Relaxed point defects in La8Si5ON14 (P-1)

Each is one defect in a periodic cell, named by the atoms that it adds and removes. Nearby atoms may have rearranged, and its site needn't be the most stable one. Unless it was free, the lattice is the bulk crystal's, which may come from another functional.

One interstitial N atom (La32N57O4Si20, charge -1), loosely relaxed in r2SCAN:
113
Lattice="-11.497 0.0023 -0.0002 -5.5757 11.394 0.0148 -0.0016 -5.0963 -12.4745" pbc="T T T"
N -5.726 -5.074 -12.471
Si -12.743 2.631 -12.104
Si -6.989 2.649 -12.074
La -9.705 4.323 -12.03
La -15.394 4.399 -11.992
N -5.764 -1.489 -11.923
N -11.511 -1.423 -11.882
N -8.683 -1.201 -11.868
N -2.947 -1.156 -11.909
N -12.958 4.233 -11.503
N -7.275 4.244 -11.422
La -10.023 1.077 -11.274
La -4.248 1.107 -11.295
Si -12.314 5.76 -11.158
Si -6.563 5.777 -11.165
N -2.105 -4.349 -10.913
N -12.721 1.476 -10.823
N -6.908 1.464 -10.826
N -13.551 6.903 -10.846
La -10.107 -3.374 -10.512
La -4.321 -3.446 -10.546
La -12.954 -0.798 -9.984
La -7.16 -0.817 -10
N -5.367 5.686 -9.881
N -11.2 5.625 -9.833
N -9.9 3.024 -9.66
N -3.971 3.168 -9.649
O -10.022 -0.076 -9.135
O -4.354 -0.099 -9.142
La -13.115 3.125 -9.058
La -7.383 3.14 -9.026
Si -10.25 4.535 -8.892
Si -4.506 4.619 -8.845
N -5.667 -2.485 -8.612
N -11.432 -2.392 -8.616
N -8.703 5.236 -8.509
La -12.812 7.015 -8.378
La -7.056 7.035 -8.354
N -8.654 -2.355 -8.3
N -2.903 -2.338 -8.264
Si -4.373 -1.462 -8.14
Si -10.095 -1.434 -8.142
N -14.736 5.432 -7.892
N -12.894 0.995 -7.508
N -7.184 1.008 -7.436
N -5.383 4.081 -7.396
La -10.35 1.54 -7.318
La -4.648 1.507 -7.301
N -10.997 4.248 -7.336
N -8.666 5.725 -7.1
La -1.397 -1.349 -6.459
N -10.305 -0.901 -6.514
N -4.646 -0.912 -6.522
Si -3.844 4.49 -6.529
La -7.205 -1.309 -6.438
N -14.281 3.134 -6.309
Si -9.611 4.527 -6.284
N -8.577 3.131 -6.182
La -15.557 7.632 -6.062
Si -13.211 1.795 -6.029
Si -7.472 1.816 -5.953
N -12.486 7.228 -5.964
N -6.451 7.349 -5.95
La -9.921 7.663 -6.03
La -6.712 4.856 -5.284
N -11.689 2.229 -5.17
La -12.482 4.786 -5.163
N -5.938 2.262 -5.108
N -4.098 5.285 -5.039
N -10.029 5.217 -4.772
N -2.331 0.874 -4.654
N -8.049 0.858 -4.597
Si -12.684 7.757 -4.338
Si -6.862 7.795 -4.344
N -8.348 8.658 -4.266
N -14.114 8.685 -4.165
La -4.2 -0.754 -4.111
La -9.971 -0.726 -4.113
N -11.335 8.709 -3.872
N -5.588 8.784 -3.752
Si -12.556 1.699 -3.715
Si -6.796 1.69 -3.654
La -3.972 3.169 -3.487
La -9.716 3.121 -3.426
O -6.962 6.4 -3.387
O -12.771 6.395 -3.34
N -13.077 3.158 -2.916
N -7.338 3.111 -2.812
N -5.9 0.605 -2.662
N -11.643 0.653 -2.696
La -9.864 7.024 -2.537
La -4.129 7.09 -2.511
La -12.704 9.678 -1.976
La -6.944 9.675 -1.908
N -9.252 -0.599 -1.653
N -4.438 4.801 -1.692
N -3.557 -0.665 -1.646
N -10.148 4.801 -1.64
Si -10.516 0.521 -1.359
Si -4.752 0.524 -1.345
La -12.806 5.194 -1.209
La -7.054 5.169 -1.231
N -4.06 2.049 -1.069
N -9.888 2.047 -0.993
N -14.134 7.456 -0.621
N -8.362 7.459 -0.623
N -11.312 7.687 -0.594
La -7.43 1.889 -0.497
La -1.623 1.93 -0.527
N -5.543 7.767 -0.549
Si -10.085 3.644 -0.376
Si -4.337 3.631 -0.42
N -5.609 11.305 -0.082

One interstitial N atom (La32N57O4Si20, charge -3), relaxed in r2SCAN:
113
Lattice="-11.497 0.0023 -0.0002 -5.5757 11.394 0.0148 -0.0016 -5.0963 -12.4745" pbc="T T T"
N -5.581 6.301 -12.377
Si -7.069 2.578 -12.155
Si -12.789 2.633 -12.055
N -11.588 -1.359 -11.995
N -8.726 -1.123 -11.955
La -15.508 4.285 -11.992
La -9.735 4.35 -12.028
N -5.796 -1.382 -11.896
N -2.973 -1.21 -11.836
N -7.339 4.205 -11.68
N -13.045 4.283 -11.511
La -10.02 1.075 -11.317
La -4.339 1.058 -11.242
Si -6.732 5.707 -11.196
Si -12.322 5.808 -11.172
N -7.612 -4.14 -10.894
N -7.96 6.863 -10.921
N -7.036 1.465 -10.838
N -12.762 1.547 -10.718
La -4.495 -3.387 -10.529
La -9.975 -3.778 -10.403
La -7.279 -0.86 -9.999
La -12.925 -0.8 -9.999
N -11.165 5.619 -9.875
N -5.872 5.395 -9.764
N -9.732 3.136 -9.673
N -4.265 2.953 -9.543
N -14.71 5.519 -9.375
O -10.125 -0.152 -9.16
O -4.315 -0.077 -9.129
La -7.377 3.127 -9.103
La -13.252 3.28 -9.062
Si -4.571 4.597 -8.952
Si -10.273 4.57 -8.86
N -11.443 -2.543 -8.637
N -5.74 -2.381 -8.613
La -7.139 7.01 -8.4
N -2.945 -2.352 -8.34
La -12.874 6.917 -8.287
N -8.697 -2.408 -8.23
Si -10.161 -1.515 -8.152
Si -4.387 -1.439 -8.152
N -9.018 5.395 -7.905
N -7.169 0.963 -7.535
N -12.984 1.012 -7.429
La -10.471 1.492 -7.356
N -11.158 4.054 -7.411
La -4.616 1.576 -7.323
N -5.136 4.406 -7.313
N -14.186 5.823 -6.585
La -7.152 -1.393 -6.488
N -10.455 -0.924 -6.544
N -4.557 -0.92 -6.516
Si -9.616 4.456 -6.542
La -1.489 -1.322 -6.442
N -8.575 3.084 -6.348
Si -3.791 4.594 -6.212
Si -7.504 1.753 -6.059
N -2.85 3.117 -6.121
La -9.776 7.625 -6.093
N -6.805 7.238 -5.978
La -15.695 7.605 -6.038
Si -13.246 1.804 -5.935
N -12.079 7.483 -5.934
N -5.983 2.198 -5.207
La -6.747 4.769 -5.209
La -12.451 4.85 -5.236
N -11.698 2.207 -5.088
N -9.832 5.259 -5.055
N -8.111 0.851 -4.659
N -4.437 5.102 -4.672
N -2.315 0.82 -4.583
Si -6.972 7.745 -4.344
Si -12.609 7.832 -4.338
N -14.119 8.656 -4.283
La -9.981 -0.781 -4.124
La -4.272 -0.74 -4.12
N -8.397 8.675 -4.137
N -5.617 8.692 -3.881
Si -6.835 1.688 -3.743
Si -12.572 1.657 -3.63
N -11.382 8.818 -3.645
La -9.742 3.146 -3.507
La -4.013 3.099 -3.434
O -12.697 6.423 -3.394
O -7.056 6.38 -3.358
N -7.353 3.147 -2.949
N -13.105 3.082 -2.795
N -5.913 0.671 -2.704
N -11.693 0.566 -2.623
La -9.943 7.043 -2.54
La -4.175 6.992 -2.539
La -7.008 9.671 -1.99
La -12.744 9.678 -1.866
N -10.193 4.745 -1.754
N -3.53 -0.602 -1.674
N -4.382 4.792 -1.632
N -14.94 10.697 -1.591
Si -4.789 0.513 -1.366
Si -10.551 0.495 -1.301
La -7.116 5.172 -1.25
La -12.853 5.16 -1.248
N -9.855 2.014 -1.022
N -4.181 2.039 -0.964
N -8.453 7.357 -0.665
La -7.38 1.96 -0.551
N -14.163 7.446 -0.601
N -5.62 7.626 -0.611
La -1.704 1.906 -0.459
N -11.344 7.659 -0.523
Si -10.128 3.615 -0.424
Si -4.358 3.646 -0.369
N -11.385 11.269 -0.119

One interstitial N atom (La32N57O4Si20, charge +2, atomic moments summing to 0.7 μB), loosely relaxed in r2SCAN:
113
Lattice="-11.497 0.0023 -0.0002 -5.5757 11.394 0.0148 -0.0016 -5.0963 -12.4745" pbc="T T T"
La -9.627 4.441 -12.062
Si -12.572 2.732 -12.009
Si -6.991 2.655 -12.047
N -11.509 -1.411 -11.938
N -5.749 -1.401 -11.901
N -8.683 -1.218 -11.912
N -2.928 -1.16 -11.855
La -15.375 4.369 -11.904
La -9.751 1.009 -11.456
N -12.942 4.275 -11.381
N -7.251 4.213 -11.335
La -4.367 1.064 -11.228
Si -12.291 5.819 -11.136
Si -6.573 5.76 -11.123
N -7.954 -4.432 -10.851
N -7.789 6.939 -10.853
N -7.063 1.462 -10.794
La -10.118 -3.39 -10.548
La -4.345 -3.327 -10.522
N -12.07 1.772 -10.538
La -12.877 -0.788 -9.988
La -7.21 -0.829 -9.922
N -10.106 3.121 -9.807
N -5.416 5.718 -9.803
N -11.133 5.783 -9.823
N -11.236 2.307 -9.556
N -4.137 3.139 -9.572
O -9.96 -0.139 -9.154
O -4.428 -0.092 -9.112
La -7.359 3.108 -8.932
Si -4.602 4.621 -8.774
Si -10.355 4.677 -8.817
N -11.491 -2.395 -8.672
La -13.329 3.279 -8.743
N -5.734 -2.447 -8.537
N -2.94 -2.332 -8.356
La -7.11 7.045 -8.38
La -12.866 7.05 -8.346
N -8.711 -2.417 -8.202
Si -10.138 -1.469 -8.135
Si -4.397 -1.455 -8.123
N -8.921 5.23 -8.003
N -14.777 5.383 -7.851
N -7.162 0.958 -7.456
N -13.053 0.996 -7.433
N -11.169 4.125 -7.373
La -10.473 1.456 -7.293
N -5.461 4.099 -7.319
La -4.641 1.47 -7.233
La -1.505 -1.345 -6.457
N -10.446 -0.928 -6.521
N -4.568 -0.939 -6.489
Si -9.592 4.449 -6.544
Si -3.906 4.505 -6.454
La -7.172 -1.358 -6.4
N -8.569 3.082 -6.27
N -2.808 3.173 -6.206
Si -7.487 1.76 -5.977
N -6.745 7.222 -5.982
La -15.655 7.628 -6
La -9.91 7.648 -6.011
Si -13.264 1.795 -5.937
N -12.457 7.163 -5.942
La -6.738 4.773 -5.176
N -11.707 2.199 -5.123
N -5.948 2.203 -5.123
La -12.419 4.785 -5.143
N -9.838 5.296 -5.078
N -4.189 5.317 -4.984
N -8.082 0.846 -4.592
N -2.372 0.903 -4.561
Si -12.697 7.744 -4.337
Si -6.942 7.736 -4.346
N -14.135 8.66 -4.191
N -8.375 8.668 -4.177
La -10 -0.751 -4.116
La -4.206 -0.733 -4.091
N -11.353 8.73 -3.921
N -5.583 8.661 -3.851
Si -6.799 1.673 -3.67
Si -12.554 1.681 -3.648
La -9.677 3.133 -3.482
La -3.94 3.165 -3.467
O -7.032 6.371 -3.354
O -12.767 6.409 -3.304
N -7.32 3.129 -2.867
N -13.054 3.145 -2.849
N -11.669 0.586 -2.657
N -5.915 0.605 -2.653
La -9.855 7.088 -2.534
La -4.082 7.108 -2.441
La -6.93 9.644 -1.958
La -12.676 9.75 -1.988
N -10.103 4.809 -1.686
N -4.382 4.841 -1.674
N -3.508 -0.589 -1.638
N -14.888 10.675 -1.62
Si -10.518 0.472 -1.335
Si -4.751 0.558 -1.341
La -7.017 5.168 -1.264
La -12.804 5.161 -1.224
N -9.854 2.013 -1.054
N -4.099 2.092 -1.052
N -8.327 7.512 -0.652
N -11.26 7.825 -0.629
La -7.4 1.928 -0.49
La -1.668 1.881 -0.504
N -5.522 7.735 -0.495
Si -10.082 3.607 -0.442
Si -4.316 3.675 -0.399
N -14.025 7.223 -0.221
N -5.745 0.016 -0.026
N -5.583 11.342 0.011

One interstitial N atom (La32N57O4Si20, charge -2, atomic moments summing to 0.7 μB), loosely relaxed in r2SCAN:
113
Lattice="-11.497 0.0023 -0.0002 -5.5757 11.394 0.0148 -0.0016 -5.0963 -12.4745" pbc="T T T"
N -5.576 6.315 -12.397
Si -12.797 2.642 -12.059
Si -7.056 2.583 -12.143
N -11.583 -1.4 -11.978
La -15.54 4.258 -12.044
La -9.701 4.372 -12.01
N -5.796 -1.395 -11.896
N -8.726 -1.129 -11.945
N -2.975 -1.211 -11.845
N -7.285 4.205 -11.628
N -13.089 4.274 -11.477
La -10.027 1.084 -11.317
La -4.328 1.044 -11.249
Si -6.69 5.724 -11.193
Si -12.335 5.788 -11.172
N -7.699 -4.209 -10.896
N -7.932 6.858 -10.901
N -12.749 1.522 -10.751
N -7.024 1.464 -10.832
La -4.454 -3.381 -10.536
La -10.007 -3.739 -10.396
La -12.918 -0.809 -10.002
La -7.273 -0.842 -9.999
N -11.156 5.624 -9.89
N -5.73 5.488 -9.797
N -9.73 3.139 -9.663
N -4.248 2.971 -9.576
O -10.142 -0.142 -9.16
O -4.299 -0.076 -9.128
La -7.382 3.116 -9.087
N -14.624 5.481 -9.072
La -13.24 3.245 -9.047
Si -10.277 4.577 -8.858
Si -4.57 4.563 -8.92
N -11.418 -2.558 -8.629
N -5.724 -2.38 -8.617
La -7.148 7.008 -8.394
N -2.934 -2.354 -8.331
La -12.815 6.963 -8.302
N -8.678 -2.376 -8.234
Si -10.152 -1.5 -8.151
Si -4.376 -1.439 -8.152
N -9.026 5.404 -7.902
N -7.172 0.969 -7.526
N -12.976 1.01 -7.431
N -11.162 4.056 -7.41
La -10.459 1.493 -7.339
La -4.626 1.561 -7.323
N -5.205 4.333 -7.313
N -14.269 5.796 -6.764
La -7.157 -1.371 -6.473
N -10.451 -0.921 -6.543
N -4.556 -0.921 -6.516
Si -9.621 4.463 -6.54
La -1.5 -1.308 -6.438
N -8.57 3.099 -6.339
Si -3.835 4.562 -6.248
Si -7.502 1.764 -6.05
N -2.854 3.12 -6.148
La -15.733 7.637 -6.065
La -9.783 7.625 -6.063
N -6.82 7.227 -5.978
Si -13.247 1.809 -5.943
N -12.123 7.405 -5.933
La -12.458 4.847 -5.261
N -5.98 2.205 -5.194
La -6.755 4.766 -5.188
N -11.708 2.231 -5.093
N -9.854 5.261 -5.05
N -8.111 0.856 -4.659
N -4.379 5.149 -4.711
N -2.32 0.828 -4.592
Si -6.976 7.743 -4.346
Si -12.628 7.813 -4.345
N -14.134 8.643 -4.307
La -9.98 -0.774 -4.123
La -4.275 -0.737 -4.116
N -8.401 8.672 -4.132
N -5.623 8.7 -3.9
Si -6.838 1.69 -3.734
N -11.391 8.81 -3.694
Si -12.575 1.666 -3.639
La -9.747 3.152 -3.496
La -4.007 3.099 -3.432
O -12.721 6.411 -3.393
O -7.038 6.38 -3.354
N -7.357 3.15 -2.941
N -13.115 3.087 -2.799
N -5.92 0.663 -2.701
N -11.695 0.576 -2.635
La -4.172 6.984 -2.561
La -9.941 7.064 -2.526
La -7.017 9.665 -2
La -12.742 9.677 -1.878
N -3.539 -0.611 -1.67
N -10.203 4.764 -1.729
N -4.389 4.78 -1.645
N -14.948 10.689 -1.608
Si -4.797 0.508 -1.364
Si -10.546 0.503 -1.316
La -12.854 5.159 -1.238
La -7.107 5.174 -1.241
N -9.846 2.024 -1.048
N -4.176 2.029 -0.965
N -14.165 7.443 -0.614
N -8.449 7.382 -0.647
N -5.617 7.624 -0.618
La -7.392 1.95 -0.538
La -1.699 1.9 -0.464
N -11.347 7.713 -0.528
Si -10.127 3.612 -0.417
Si -4.361 3.637 -0.376
N -11.398 11.265 -0.114

One interstitial La atom (La33N56O4Si20, charge +3), loosely relaxed in r2SCAN:
113
Lattice="-11.497 0.0023 -0.0002 -5.5757 11.394 0.0148 -0.0016 -5.0963 -12.4745" pbc="T T T"
N -8.442 -1.628 -11.98
N -2.761 -1.12 -11.995
N -5.567 -0.694 -11.965
Si -12.743 2.558 -12.05
Si -7.053 2.726 -11.979
La -9.767 4.312 -12.015
La -15.384 4.399 -11.929
N -11.277 -1.316 -11.77
N -12.986 4.124 -11.39
La -6.296 -2.684 -11.256
N -7.369 4.343 -11.321
La -10.071 1.087 -11.242
La -4.216 1.158 -11.197
Si -12.403 5.673 -11.142
Si -6.478 5.781 -11.096
N -13.645 6.82 -10.89
N -12.647 1.405 -10.784
N -1.759 -4.201 -10.678
N -7.139 1.61 -10.671
La -10.109 -3.312 -10.537
La -12.934 -0.879 -9.995
N -5.262 5.602 -9.868
La -3.854 -3.999 -9.806
N -11.266 5.63 -9.807
N -9.869 3.112 -9.603
La -7.294 -0.337 -9.497
N -3.944 3.093 -9.539
O -9.869 -0.12 -9.077
O -4.146 -0.093 -9.048
La -13.086 3.065 -8.995
La -7.423 3.313 -8.963
N -5.617 -2.403 -8.927
Si -10.361 4.549 -8.813
Si -4.439 4.563 -8.793
N -11.363 -2.432 -8.491
La -12.884 7.014 -8.283
La -6.655 6.943 -8.163
N -2.924 -2.505 -8.103
N -8.567 -2.333 -8.116
Si -4.351 -1.498 -8.15
Si -10.034 -1.453 -8.031
N -9.033 5.499 -8.012
N -14.684 5.41 -7.847
N -12.863 0.981 -7.458
N -7.156 1.034 -7.508
La -10.353 1.526 -7.253
La -4.559 1.51 -7.274
N -11.11 4.116 -7.298
N -5.372 4.143 -7.342
N -4.716 -1.014 -6.519
Si -3.826 4.508 -6.479
Si -9.545 4.569 -6.539
La -1.342 -1.316 -6.371
N -10.328 -0.86 -6.449
N -8.464 3.223 -6.323
La -7.132 -1.335 -6.204
N -14.256 3.152 -6.23
Si -13.185 1.8 -5.994
Si -7.434 1.854 -6.033
N -12.441 7.24 -5.96
N -6.736 7.171 -5.864
La -15.516 7.633 -5.883
La -9.709 7.682 -5.944
N -5.898 2.241 -5.175
La -12.419 4.774 -5.217
N -11.668 2.205 -5.099
La -6.637 4.777 -5.057
N -9.782 5.345 -5.037
N -4.075 5.314 -4.997
N -2.343 0.849 -4.677
N -8.033 0.87 -4.693
Si -12.605 7.702 -4.316
Si -6.896 7.753 -4.259
La -9.967 -0.743 -4.082
N -14.074 8.584 -4.066
N -8.346 8.658 -4.073
La -4.185 -0.722 -4.048
N -5.552 8.74 -3.895
N -11.314 8.75 -3.87
Si -12.567 1.613 -3.68
Si -6.754 1.692 -3.75
La -9.711 3.243 -3.533
La -3.882 3.151 -3.517
O -12.526 6.336 -3.347
O -6.888 6.412 -3.236
N -7.373 3.082 -2.91
N -13.068 3.031 -2.814
N -11.768 0.432 -2.728
N -5.884 0.641 -2.69
La -9.845 7.039 -2.49
La -4.202 7.063 -2.421
N -4.144 4.762 -1.851
La -12.713 9.435 -1.935
La -6.992 9.646 -1.874
N -9.283 -0.542 -1.63
N -9.899 4.813 -1.603
N -3.498 -0.433 -1.522
Si -10.683 0.472 -1.393
Si -4.854 0.584 -1.257
N -10.162 2.065 -1.186
La -12.791 5.13 -1.221
La -7.163 5.146 -1.138
La -7.884 1.334 -1.041
N -4.408 2.122 -0.679
N -14.103 7.433 -0.622
N -8.394 7.552 -0.575
N -11.313 7.679 -0.561
La -1.808 1.824 -0.497
Si -9.972 3.591 -0.399
Si -4.214 3.827 -0.421
N -5.577 7.8 -0.405
N -5.657 11.239 -0.08
N -11.508 11.29 -0.062

One interstitial La atom (La33N56O4Si20, charge +2, atomic moments summing to 0.6 μB), loosely relaxed in r2SCAN:
113
Lattice="-11.497 0.0023 -0.0002 -5.5757 11.394 0.0148 -0.0016 -5.0963 -12.4745" pbc="T T T"
Si -12.744 2.563 -12.059
N -8.441 -1.594 -11.972
N -2.761 -1.102 -12.037
N -5.556 -0.696 -11.966
Si -7.042 2.724 -11.979
La -9.746 4.33 -11.995
La -15.391 4.391 -11.944
N -11.276 -1.299 -11.759
N -13.008 4.133 -11.417
N -7.345 4.338 -11.319
La -6.192 -2.716 -11.22
La -10.074 1.09 -11.24
La -4.208 1.162 -11.201
Si -12.399 5.669 -11.137
Si -6.466 5.789 -11.107
N -13.615 6.843 -10.882
N -12.649 1.417 -10.787
N -1.757 -4.193 -10.737
N -7.116 1.605 -10.675
La -10.101 -3.301 -10.519
La -12.951 -0.876 -10.007
N -5.243 5.626 -9.88
N -11.297 5.565 -9.787
La -9.383 7.339 -9.663
N -9.852 3.087 -9.595
N -3.95 3.106 -9.554
La -7.292 -0.348 -9.521
O -9.853 -0.109 -9.079
O -4.164 -0.08 -9.048
La -13.096 3.081 -9.009
La -7.413 3.309 -8.955
N -5.627 -2.39 -8.861
Si -10.363 4.514 -8.8
Si -4.435 4.58 -8.802
N -11.392 -2.383 -8.52
La -12.873 7.013 -8.292
La -6.718 6.963 -8.189
N -8.596 -2.355 -8.145
Si -4.354 -1.472 -8.122
N -2.91 -2.437 -8.045
Si -10.046 -1.446 -8.044
N -9.033 5.438 -7.985
N -14.659 5.391 -7.852
N -12.868 0.992 -7.461
N -7.154 1.034 -7.511
N -5.366 4.145 -7.351
La -10.355 1.521 -7.261
La -4.565 1.519 -7.278
N -11.119 4.081 -7.287
N -4.722 -0.969 -6.495
N -10.319 -0.867 -6.454
Si -9.556 4.539 -6.524
Si -3.824 4.508 -6.486
La -1.356 -1.314 -6.383
N -8.473 3.199 -6.293
La -7.133 -1.346 -6.232
N -14.264 3.15 -6.217
Si -13.187 1.802 -5.995
Si -7.434 1.837 -6.028
N -12.417 7.237 -5.962
N -6.725 7.175 -5.859
La -15.565 7.624 -5.926
La -9.729 7.683 -5.919
N -5.902 2.241 -5.166
La -12.424 4.775 -5.216
N -11.669 2.204 -5.101
La -6.645 4.781 -5.073
N -9.794 5.334 -5.031
N -4.081 5.315 -5.006
N -8.023 0.843 -4.696
N -2.342 0.852 -4.673
Si -12.614 7.705 -4.321
Si -6.9 7.753 -4.258
La -9.965 -0.752 -4.089
N -14.077 8.596 -4.099
N -8.352 8.655 -4.065
La -4.184 -0.722 -4.049
N -11.312 8.741 -3.867
N -5.559 8.739 -3.873
Si -12.565 1.62 -3.683
Si -6.761 1.675 -3.744
La -3.887 3.142 -3.529
La -9.718 3.236 -3.517
O -12.556 6.339 -3.35
O -6.905 6.405 -3.241
N -7.386 3.06 -2.901
N -13.063 3.047 -2.829
N -11.757 0.447 -2.733
N -5.893 0.62 -2.687
La -9.84 7.045 -2.472
La -4.184 7.06 -2.441
N -4.191 4.762 -1.884
La -12.708 9.458 -1.937
La -6.979 9.641 -1.872
N -9.266 -0.524 -1.638
N -9.918 4.813 -1.605
N -3.487 -0.424 -1.521
Si -10.672 0.479 -1.395
Si -4.854 0.58 -1.26
N -10.158 2.07 -1.162
La -12.777 5.125 -1.218
La -7.154 5.142 -1.135
La -7.871 1.361 -0.999
N -4.42 2.133 -0.72
N -14.098 7.426 -0.636
N -8.392 7.555 -0.566
N -11.304 7.699 -0.556
La -1.833 1.807 -0.5
Si -9.969 3.601 -0.384
Si -4.219 3.836 -0.45
N -5.571 7.79 -0.416
N -5.652 11.215 -0.105
N -11.498 11.276 -0.061

One interstitial Si atom (La32N56O4Si21, charge +4), loosely relaxed in r2SCAN:
113
Lattice="-11.497 0.0023 -0.0002 -5.5757 11.394 0.0148 -0.0016 -5.0963 -12.4745" pbc="T T T"
N -5.837 -1.873 -12.151
Si -6.958 2.672 -12.073
Si -12.749 2.717 -11.996
La -15.44 4.341 -11.998
La -9.597 4.35 -12.006
N -2.994 -1.195 -11.861
N -11.331 -1.321 -11.708
N -8.456 -1.588 -11.537
N -7.179 4.246 -11.36
N -13.007 4.352 -11.366
La -4.293 1.115 -11.263
La -10.135 1.168 -11.248
Si -12.165 5.827 -11.15
Si -6.479 5.778 -11.143
Si -6.952 -2.41 -10.962
N -2.028 -4.383 -10.866
N -7.544 -4.1 -10.908
N -12.68 1.522 -10.757
N -6.897 1.492 -10.824
La -4.178 -3.539 -10.672
La -10.136 -3.298 -10.331
La -13.04 -0.744 -9.915
N -11.076 5.722 -9.804
N -5.331 5.733 -9.818
N -4.01 3.146 -9.62
N -9.752 3.154 -9.591
N -6.085 -2.211 -9.385
La -7.53 -0.152 -9.368
O -4.426 -0.043 -9.148
O -10.01 -0.079 -9.019
La -13.155 3.167 -8.953
La -7.372 3.368 -8.981
Si -10.251 4.611 -8.784
Si -4.482 4.62 -8.821
N -3.339 -2.581 -8.481
N -11.592 -2.315 -8.507
Si -4.693 -1.521 -8.401
La -12.805 7.048 -8.277
La -7.143 7.066 -8.35
N -8.819 -2.441 -8.095
Si -10.206 -1.426 -8.002
N -14.667 5.4 -7.897
N -8.932 5.369 -7.844
N -7.254 1.17 -7.484
N -12.981 0.943 -7.45
N -5.361 4.109 -7.365
La -4.643 1.518 -7.317
N -11.141 4.146 -7.325
La -10.408 1.589 -7.231
N -5.029 -1.173 -6.735
Si -3.83 4.498 -6.503
N -10.43 -0.848 -6.406
Si -9.606 4.54 -6.442
La -1.341 -1.318 -6.327
N -2.798 3.127 -6.255
La -7.323 -1.333 -6.16
N -8.584 3.19 -6.097
Si -13.241 1.783 -5.979
Si -7.492 1.877 -5.968
N -12.479 7.237 -5.953
N -6.723 7.192 -5.958
La -15.624 7.599 -5.993
La -9.831 7.654 -6.012
N -5.912 2.249 -5.171
La -12.445 4.766 -5.174
La -6.664 4.794 -5.153
N -11.696 2.219 -5.141
N -9.908 5.347 -4.956
N -4.094 5.302 -5.014
N -8.008 0.813 -4.663
N -2.345 0.885 -4.585
Si -12.663 7.703 -4.304
Si -6.93 7.728 -4.332
La -4.236 -0.782 -4.17
N -8.378 8.645 -4.208
N -14.109 8.623 -4.105
La -9.959 -0.75 -4.035
N -11.335 8.706 -3.88
N -5.601 8.733 -3.902
Si -12.521 1.69 -3.673
Si -6.736 1.665 -3.748
La -3.868 3.115 -3.489
La -9.697 3.234 -3.439
O -12.675 6.357 -3.291
O -6.959 6.387 -3.296
N -7.351 3.056 -2.885
N -12.972 3.175 -2.859
N -11.631 0.602 -2.678
N -5.841 0.609 -2.729
La -4.191 7.038 -2.492
La -9.774 7.081 -2.471
La -6.963 9.677 -1.962
La -12.632 9.514 -1.932
N -9.15 10.609 -1.75
N -9.161 -0.506 -1.598
N -4.446 4.745 -1.648
Si -4.68 0.467 -1.409
N -9.729 4.844 -1.382
Si -10.521 0.517 -1.336
La -7.075 5.067 -1.159
N -3.883 1.948 -1.107
La -12.831 5.266 -1.149
La -7.604 1.458 -0.967
N -9.983 2.088 -1
N -14.091 7.495 -0.585
N -8.341 7.538 -0.598
N -5.521 7.755 -0.558
La -1.464 1.994 -0.499
Si -4.303 3.505 -0.465
N -11.305 7.74 -0.491
Si -9.913 3.604 -0.211
N -11.268 11.29 -0.102
N -5.583 11.284 -0.074

O in place of one N atom (La32N55O5Si20, charge +1), relaxed in r2SCAN:
112
Lattice="-11.497 0.0023 -0.0002 -5.5757 11.394 0.0148 -0.0016 -5.0963 -12.4745" pbc="T T T"
N -5.735 -5.078 -12.464
N -17.066 6.296 -12.455
Si -12.746 2.642 -12.054
Si -6.995 2.639 -12.058
La -15.407 4.394 -11.957
N -11.534 -1.47 -11.905
N -5.774 -1.437 -11.912
N -8.714 -1.162 -11.875
N -2.959 -1.171 -11.883
La -9.596 4.456 -11.924
N -12.939 4.24 -11.478
N -7.2 4.228 -11.409
La -4.288 1.095 -11.261
La -9.977 1.096 -11.234
Si -12.299 5.775 -11.134
Si -6.55 5.766 -11.123
N -12.583 1.493 -10.807
N -6.929 1.475 -10.785
N -13.545 6.913 -10.832
N -7.815 6.892 -10.84
La -10.11 -3.367 -10.521
La -4.371 -3.357 -10.521
La -12.937 -0.792 -9.982
La -7.195 -0.8 -9.958
N -11.155 5.684 -9.811
N -5.397 5.7 -9.808
N -9.727 3.184 -9.608
N -3.975 3.18 -9.623
O -10.061 -0.087 -9.129
O -4.354 -0.085 -9.127
La -13.12 3.145 -8.988
La -7.372 3.138 -8.985
Si -10.265 4.626 -8.787
Si -4.51 4.623 -8.798
N -11.464 -2.421 -8.591
N -5.71 -2.439 -8.58
La -12.841 7.04 -8.36
La -7.094 7.041 -8.361
N -8.682 -2.355 -8.267
N -2.932 -2.344 -8.282
Si -10.13 -1.447 -8.122
Si -4.386 -1.445 -8.123
N -14.734 5.429 -7.848
N -9.001 5.444 -7.835
N -12.925 1.005 -7.467
N -7.187 0.995 -7.452
N -5.382 4.074 -7.351
La -10.374 1.518 -7.278
La -4.635 1.512 -7.272
N -11.137 4.083 -7.339
N -10.363 -0.902 -6.503
N -4.616 -0.914 -6.498
Si -9.604 4.505 -6.471
Si -3.852 4.498 -6.484
La -7.2 -1.33 -6.427
La -1.441 -1.328 -6.442
N -14.28 3.152 -6.23
N -8.536 3.156 -6.22
La -9.89 7.631 -6.065
Si -13.213 1.804 -5.979
Si -7.472 1.802 -5.969
N -6.704 7.2 -5.965
La -15.634 7.632 -6.033
N -12.451 7.225 -5.946
La -12.443 4.792 -5.175
La -6.689 4.784 -5.175
N -11.68 2.218 -5.11
N -5.937 2.217 -5.106
N -9.891 5.316 -4.987
N -4.14 5.31 -5.004
N -8.087 0.874 -4.602
N -2.329 0.865 -4.617
Si -6.949 7.744 -4.348
Si -12.682 7.753 -4.317
N -8.405 8.637 -4.199
N -14.132 8.662 -4.17
La -9.995 -0.736 -4.107
La -4.23 -0.747 -4.099
N -5.621 8.726 -3.878
N -11.354 8.722 -3.82
Si -12.556 1.676 -3.664
Si -6.81 1.678 -3.657
La -9.692 3.153 -3.463
La -3.948 3.151 -3.473
O -12.724 6.384 -3.321
O -7.028 6.39 -3.332
N -13.079 3.126 -2.849
N -7.331 3.128 -2.841
N -11.68 0.6 -2.644
N -5.931 0.595 -2.644
La -9.844 7.066 -2.555
La -4.129 7.083 -2.505
La -12.744 9.724 -1.951
La -6.958 9.66 -1.945
N -10.186 4.839 -1.659
N -4.403 4.813 -1.686
N -9.285 -0.624 -1.632
N -3.531 -0.629 -1.622
Si -10.519 0.533 -1.332
Si -4.767 0.529 -1.333
La -12.844 5.129 -1.215
La -7.053 5.181 -1.197
N -9.854 2.069 -1.056
N -4.107 2.064 -1.059
N -14.08 7.451 -0.611
N -8.416 7.488 -0.563
N -5.564 7.723 -0.56
La -7.423 1.911 -0.489
La -1.687 1.875 -0.5
O -11.325 7.758 -0.515
Si -4.346 3.649 -0.413
Si -10.106 3.653 -0.402
